Relaxed structures: bilayer TcCl3

The layers stand free in vacuum.

One layer alone (6 Cl and 2 Tc atoms), relaxed in r2SCAN+rVV10:
8
Lattice="5.6536 0.0601 0 -2.4931 5.0746 0 0 0 25.92" pbc="T T F"
Cl 1.542 2.505 14.322
Cl 4.244 0.856 14.627
Cl -1.148 4.175 14.627
Tc 2.175 0.963 15.924
Tc -0.12 2.375 15.924
Cl 3.464 2.542 17.221
Cl 0.709 4.238 17.221
Cl 0.513 0.834 17.524
